Relaxed structures: amorphous Si83Zr17 oxynitride with 82% N

A learned potential made each cell by melting and quenching, and DFT then relaxed it at 0 K.

A cell of the glass, with its volume free (N48O10Si34Zr7), relaxed in r2SCAN+rVV10:
99
Lattice="10.4373 0 0 0 10.4373 0 0 0 10.4373" pbc="T T T"
N 5.723 2.047 0.118
N 9.23 5.617 0.12
Si 8.007 4.387 0.181
O 1.382 5.364 0.448
O 4.31 4.459 0.555
N 6.238 7.642 0.587
O 0.393 1.683 0.665
Si 2.094 6.711 0.884
N 3.106 1.264 1.15
Si 9.892 8.233 1.077
N 9.107 9.754 1.09
N 8.359 1.771 1.198
Si 6.68 1.54 1.443
Zr 4.923 6.186 1.418
N 6.041 10.378 1.51
N 1.056 7.931 1.61
N 7.91 4.542 1.905
Si 9.273 5.657 1.981
N 8.903 7.315 2.178
Zr 7.069 8.743 2.199
O 3.172 9.302 2.278
O 2.983 6.637 2.367
Si 2.885 0.465 2.62
Zr 9.78 0.706 2.616
N 6.306 2.384 2.904
Si 2.282 8.102 2.887
N 0.109 5.494 3.102
Si 6.866 3.99 3.199
N 1.357 0.758 3.319
N 5.397 4.911 3.263
N 5.431 7.981 3.39
N 8.851 9.365 3.844
N 4.078 0.563 3.925
Zr 10.02 7.603 4.107
Si 5.507 1.597 4.192
N 2.605 3.79 4.184
Si 1.093 4.66 4.23
N 8.845 1.471 4.303
Si 5.096 9.508 4.31
Si 4.267 4.263 4.465
N 1.789 8.123 4.462
N 6.426 0.141 4.555
N 7.923 4.103 4.617
O 0.238 3.271 4.679
Si 8.113 0.047 4.921
Si 5.214 7.017 4.867
Zr 1.919 1.847 5.006
Si 9.082 2.916 5.097
N 5.106 2.838 5.361
N 4.1 5.746 5.355
O 6.624 6.474 5.356
O 1.073 5.624 5.6
N 9.086 6.482 5.579
Si 7.776 5.438 5.701
N 4.875 8.501 5.707
Si 2.031 8.283 6.191
O 0.416 8.036 6.505
N 8.327 0.028 6.644
Si 10.429 6.426 6.568
N 0.765 0.848 6.654
N 9.268 2.707 6.816
N 2.838 9.666 6.764
N 3.094 1.909 6.912
Si 3.53 5.748 6.94
Si 5.077 2.141 7.109
Si 4.487 9.358 7.12
Si 9.658 1.015 7.243
N 7.415 4.749 7.247
N 5.328 0.375 7.28
N 2.756 7.195 7.379
O 2.471 4.578 7.459
Si 2.175 0.544 7.585
Si 7.005 0.401 7.747
N 6.819 2.109 7.788
Si 8.023 3.258 7.829
Si 2.902 3.137 8.101
N 10.133 5.924 8.124
N 4.81 5.98 8.1
Si 6.455 5.619 8.362
N 4.538 3.165 8.459
N 7.41 7.03 8.638
N 4.874 8.651 8.696
Si 3.826 7.277 8.787
N 9.504 0.718 8.992
Si 9.043 6.747 9.176
N 7.256 9.773 9.168
N 2.469 0.35 9.258
N 1.788 2.929 9.351
Zr 0.454 4.513 9.394
Si 6.446 8.257 9.425
N 8.908 3.324 9.477
N 6.553 4.648 9.804
N 9.673 8.189 9.769
Si 8.886 9.739 9.773
Si 5.209 3.548 9.99
Si 9.351 1.847 10.284
Zr 4.612 0.301 10.409
Si 1.935 1.53 10.361
N 3.388 7.1 10.374

A cell of the glass, with its volume free (N46O11Si33Zr7), relaxed in r2SCAN+rVV10:
97
Lattice="10.4169 0 0 0 10.4169 0 0 0 10.4169" pbc="T T T"
N 7.551 0.481 0.096
N 7.143 6.021 0.133
Si 7.766 4.388 0.208
N 2.191 7.772 0.527
N 6.997 2.878 0.646
Si 8.128 9.377 0.645
N 1.308 0.306 0.728
Si 2.589 9.463 0.973
Si 10.231 3.119 1.09
N 9.208 4.507 1.147
N 6.73 8.595 1.304
Si 2.442 4.484 1.4
Si 7.74 1.517 1.456
N 4.091 3.918 1.608
Si 6.852 6.905 1.581
N 9.394 1.736 1.698
Si 0.124 0.408 1.923
O 5.419 6.298 1.924
N 4.143 10.224 1.948
N 1.235 3.382 2.005
N 9.311 9.512 2.047
Si 1.809 7.242 2.105
Zr 4.712 2.037 2.211
Si 5.699 9.477 2.325
N 2.718 5.84 2.445
N 0.179 6.835 2.39
Si 9.446 5.548 2.506
Si 4.349 5.333 2.619
N 8.168 6.73 2.615
N 6.674 0.662 2.684
N 2.109 8.83 2.744
Si 9.403 7.96 2.939
O 3.108 1.958 3.243
Si 3.518 9.42 3.43
N 0.69 0.938 3.452
Si 1.58 2.419 3.495
N 4.925 8.398 3.491
O 9.622 4.663 3.843
N 5.737 2.772 3.992
Zr 9.368 0.181 4.277
Si 6.703 1.431 4.312
N 4.864 5.418 4.271
N 9.403 8.433 4.556
Si 4.916 7.147 4.722
N 8.24 1.859 4.813
O 3.702 10.292 4.78
N 1.599 3.396 4.92
Si 5.338 3.99 5.157
O 6.432 0.132 5.339
Zr 0.096 4.64 5.609
O 3.559 7.424 5.61
N 6.283 7.478 5.64
N 0.901 6.638 5.831
Si 9.828 7.503 5.912
O 4.194 3.187 6.034
N 9.974 0.297 6.097
O 8.725 6.167 6.096
Si 2.571 2.996 6.293
N 6.561 4.545 6.341
Si 3.274 10.378 6.328
Si 7.078 6.221 6.433
N 2.248 1.312 6.601
Si 2.193 7.527 6.554
N 2.001 9.244 6.639
Zr 8.566 1.656 6.788
Zr 6.307 9.283 6.832
Si 0.964 0.173 6.943
N 9.834 3.215 7.043
N 9.661 8.103 7.474
N 4.552 10.288 7.49
N 2.409 4.027 7.674
O 7.911 10.087 7.817
Si 6.748 3.874 7.968
N 6.929 6.843 8.04
N 6.899 2.193 8.117
N 2.485 6.935 8.182
Si 9.341 9.428 8.44
N 0.212 0.198 8.533
Si 9.88 3.803 8.614
N 0.141 5.37 8.637
Si 1.827 5.366 8.608
N 8.213 4.351 8.938
N 5.467 4.557 8.901
Zr 8.928 6.687 8.894
Si 3.958 0.41 9.058
O 2.584 1.503 9.172
Zr 3.734 3.462 9.308
Si 5.916 6.177 9.261
Si 3.176 7.757 9.555
Si 1.012 1.178 9.672
Si 6.575 1.694 9.711
O 4.701 7.126 9.694
N 0.128 2.696 9.84
N 3.388 9.46 9.789
N 4.895 1.548 9.945
N 8.954 8.565 9.871
N 2.42 4.807 10.15

A cell of the glass, with its volume free (N48O10Si34Zr7), relaxed in r2SCAN+rVV10:
99
Lattice="10.4513 0 0 0 10.4513 0 0 0 10.4513" pbc="T T T"
Si 5.945 9.867 0.028
N 3.491 2.56 0.121
N 8.783 8.013 0.087
N 1.503 9.081 0.544
N 6.393 6.728 0.727
N 4.466 10.396 0.747
O 10.376 3.652 0.801
Si 3.162 4.157 0.765
N 3.423 7.149 0.896
Si 0.265 10.309 0.945
N 1.276 1.193 1.272
Si 7.627 7.818 1.304
N 0.425 6.71 1.438
N 6.698 9.253 1.516
N 4.611 4.451 1.558
Si 1.936 7.644 1.589
N 6.841 2.003 1.668
Si 0.782 2.725 1.792
Si 5.6 5.743 1.969
N 2.249 3.625 2.111
Zr 4.507 8.589 2.226
O 9.724 10.063 2.223
Zr 4.082 2.088 2.354
N 6.931 4.887 2.662
N 8.289 7.226 2.741
Si 6.907 3.254 2.809
Si 9.935 6.731 2.945
Zr 7.112 0.186 3.085
N 2.598 8.124 3.111
N 5.341 6.973 3.254
N 0.265 2.885 3.428
N 5 10.224 3.541
O 5.532 2.775 3.737
Si 7.755 5.922 3.731
Si 1.852 3.61 3.819
Si 10.082 9.68 3.817
N 9.364 5.289 3.899
N 0.042 8.01 3.911
N 2.849 2.199 4.088
N 7.91 2.812 4.164
Si 9.462 3.581 4.325
Si 1.611 8.448 4.441
N 1.19 10.161 4.414
N 8.646 10.165 4.506
N 1.662 5.07 4.73
Si 2.236 0.927 5.044
Si 5.453 6.958 4.969
Si 6.435 2.378 5.101
O 6.931 6.177 5.146
N 6.538 0.689 5.33
Si 5.09 10.076 5.259
N 4.296 5.983 5.808
N 3.555 0.087 5.909
Si 2.606 6.058 5.884
N 5.597 8.483 5.909
N 10.056 3.564 5.967
N 1.774 7.619 5.971
Si 8.19 0.17 6.079
Si 0.39 5.062 6.087
N 5.982 3.066 6.488
N 1.606 1.52 6.563
N 9.742 6.279 6.693
O 9.976 9.064 6.945
N 9.116 1.34 6.984
Si 0.132 2.271 7.035
Si 0.302 7.648 7.025
N 1.724 5.318 7.187
Zr 5.229 4.815 7.299
Si 2.766 0.514 7.379
N 7.493 9.823 7.385
Si 6.442 8.554 7.504
O 7.607 4.654 7.588
Zr 7.571 2.641 7.779
Si 8.567 5.91 7.929
N 3.637 3.67 7.995
N 7.349 7.136 8.163
Si 2.064 4.234 8.431
O 3.907 1.11 8.454
N 0.593 3.186 8.542
N 1.984 10.072 8.551
O 2.845 7.607 8.835
Zr 8.992 9.354 8.822
N 0.272 7.747 8.877
N 4.91 5.996 9.041
Si 4.37 2.592 9.072
N 5.78 8.714 9.194
N 6.004 2.7 9.289
Si 1.676 8.626 9.275
N 9.414 5.441 9.445
Si 6.142 7.025 9.515
N 8.485 2.761 9.688
Si 9.83 3.747 9.726
Si 3.447 6.444 9.795
O 9.9 0.164 10.043
O 7.11 0.461 9.968
N 2.397 5.057 9.954
Zr 2.764 0.567 10.301
Si 9.999 6.842 10.286
Si 7.131 2.086 10.42

A cell of the glass, with its volume free (N50O11Si36Zr7), relaxed in r2SCAN+rVV10:
104
Lattice="10.6811 0 0 0 10.6811 0 0 0 10.6811" pbc="T T T"
N 4.737 2.613 0.069
O 4.253 7.724 0.258
Zr 4.385 0.386 0.508
Zr 6.199 7.953 0.505
N 8.995 3.466 0.558
N 2.242 1.429 0.662
O 9.921 8.196 0.718
Zr 7.366 4.975 0.774
O 0.137 5.598 0.909
N 6.652 0.663 1.143
Si 10.585 3.789 1.081
Si 9.662 9.743 1.299
Si 4.536 3.161 1.658
Si 10.114 6.936 1.726
N 6.02 6.076 2.043
N 8.631 6.187 2.042
Si 1.297 1.397 2.076
N 0.07 0.166 2.193
N 6.213 3.529 2.225
N 3.431 4.332 2.208
Si 6.389 1.738 2.346
N 3.842 9.889 2.31
N 0.771 3.092 2.42
N 4.61 1.67 2.493
N 6.266 8.617 2.487
Si 4.403 5.749 2.609
N 3.477 7.16 2.574
O 0.578 7.721 2.608
N 8.859 9.491 2.836
Si 4.556 8.498 2.999
Si 7.392 6.209 3.233
Si 2.017 4.063 3.301
Si 1.931 7.109 3.29
Si 3.707 0.526 3.363
O 2.198 1.146 3.441
N 1.301 5.561 3.591
Si 7.514 8.842 3.658
Si 10.01 10.407 3.744
N 7.104 1.948 3.846
Si 6.56 3.565 4.078
O 4.721 5.477 4.169
N 7.502 4.924 4.403
N 7.855 7.339 4.459
N 4.833 8.259 4.706
N 9.293 0.903 4.833
N 4.358 0.204 4.88
N 2.104 7.723 4.86
N 7.072 9.992 4.87
N 2.565 3.873 5.035
Si 7.624 0.922 5.052
N 0.135 9.728 5.176
Si 5.507 9.658 5.342
N 5.416 3.409 5.384
Si 4.142 4.559 5.363
Si 8.194 6.033 5.627
Zr 1.129 5.725 5.69
Si 1.331 8.812 5.921
N 9.756 5.366 6.029
Si 10.314 0.436 6.116
O 0.767 1.582 6.1
Zr 3.769 7.626 6.392
Si 3.776 0.16 6.47
N 7.071 1.584 6.589
N 4.122 5.62 6.701
Si 5.522 2.437 6.773
N 2.345 9.962 6.859
Zr 2.091 2.642 7.022
N 5.045 9.704 7.002
N 4.006 1.699 7.059
N 1.258 7.508 7.071
N 7.609 6.309 7.258
O 0.931 4.333 7.373
Si 9.952 4.509 7.531
N 9.427 0.207 7.614
Si 8.319 1.548 7.791
N 9.12 3.101 8.054
O 5.406 3.521 8.088
Zr 5.816 5.725 8.197
N 4.458 7.633 8.474
N 9.6 8.098 8.585
Si 2.049 10.472 8.618
N 1.436 1.363 8.653
Si 8.564 6.755 8.703
Si 0.688 7.799 8.651
Si 4.881 9.351 8.704
N 9.896 5.561 8.932
O 2.913 3.289 8.991
Si 9.795 9.781 8.975
N 0.82 9.449 9.161
N 7.612 1.584 9.336
N 3.582 10.261 9.34
Si 4.42 3.638 9.493
O 7.178 4.238 9.59
N 1.769 6.647 9.61
Si 8.37 3.106 9.66
N 4.466 5.3 9.844
Si 3.581 6.775 9.766
Si 0.653 5.368 9.916
N 7.317 6.759 9.913
N 6.11 9.766 9.866
Si 1.845 2.342 9.961
N 0.886 3.724 10.345
Si 7.353 0.253 10.372
N 8.976 10.29 10.467

A cell of the glass, with its volume free (N46O11Si33Zr7), relaxed in r2SCAN+rVV10:
97
Lattice="10.6023 0 0 0 10.6023 0 0 0 10.6023" pbc="T T T"
N 2.68 3.456 0.042
N 4.283 6.235 0.074
Si 8.047 10.086 0.131
Zr 0.291 6.859 0.286
Si 3.665 2.121 0.431
Si 6.684 2.186 0.406
Si 3.948 7.696 0.933
N 2.33 8.342 0.853
Si 0.028 0.962 1.044
O 7.774 8.733 1.04
N 9.177 0.082 1.344
O 10.537 2.547 1.263
O 1.047 5.695 1.816
N 10.373 8.299 1.774
N 1.375 0.138 1.877
O 6.723 2.228 2.015
N 3.539 2.077 2.126
Si 1.278 8.979 2.077
Si 8.922 9.094 2.177
O 5.11 4.539 2.533
N 4.434 7.634 2.58
Si 2.616 0.85 2.902
Si 4.332 3.242 3.078
Si 0.384 5.45 3.268
N 9.278 5.518 3.498
N 3.91 10.424 3.477
Si 7.035 1.942 3.596
N 1.946 8.738 3.556
Si 3.668 8.73 3.613
N 0.405 3.772 3.674
N 8.413 8.623 3.806
Zr 4.931 6.011 3.907
N 6.713 0.23 4.033
O 1.963 1.568 4.238
N 5.311 2.345 4.237
N 8.273 2.714 4.243
N 3.238 3.947 4.19
Si 8.422 6.831 4.201
Si 9.39 3.874 4.338
Si 5.091 0.605 4.405
Si 1.732 3.192 4.45
N 6.848 6.211 4.427
N 0.983 6.349 4.611
Si 1.878 7.764 4.906
Si 7.384 9.534 4.984
N 3.621 7.863 5.133
N 8.948 6.877 5.889
N 6.356 8.434 5.859
Zr 4.144 3.333 6.017
O 9.788 3.975 5.978
Si 0.005 6.71 6.043
N 4.823 0.375 6.086
O 1.759 3.45 6.106
N 4.971 5.211 6.097
N 0.872 8.224 6.193
Zr 7.039 6.412 6.492
N 7.7 10.525 6.529
Zr 4.651 8.557 6.899
Si 0.441 4.038 7.011
Si 6.247 0.659 7.155
N 0.571 5.72 7.323
Si 1.025 9.25 7.508
N 10.534 10.572 7.513
Si 3.78 0.499 7.559
Si 4.437 5.798 7.604
O 3.084 6.768 7.607
N 6.299 2.37 7.734
N 3.629 2.127 7.817
N 2.635 9.893 7.76
Si 8.825 10.576 7.801
O 7.991 4.567 8.139
N 5.566 6.989 8.085
N 8.865 1.609 8.319
N 5.261 10.367 8.318
N 0.476 3.059 8.387
Si 1.592 6.605 8.366
Si 10.579 1.445 8.533
Si 7.808 2.923 8.466
N 4.251 4.501 8.622
Si 4.87 2.887 8.723
N 0.971 8.145 8.895
O 8.498 9.685 9.184
N 1.79 5.673 9.766
Si 8.099 5.004 9.898
Si 5.706 6.963 9.879
N 0.589 0.796 10.011
Zr 2.069 9.906 10.032
Si 3.314 4.945 10.093
Si 5.222 10.251 10.079
N 7.739 3.251 10.172
N 7.122 6.257 10.223
N 9.727 5.324 10.311
N 5.157 2.656 10.383
Zr 0.59 3.772 10.399
N 5.055 8.569 10.445
N 3.72 0.443 10.49
N 6.668 0.472 10.598
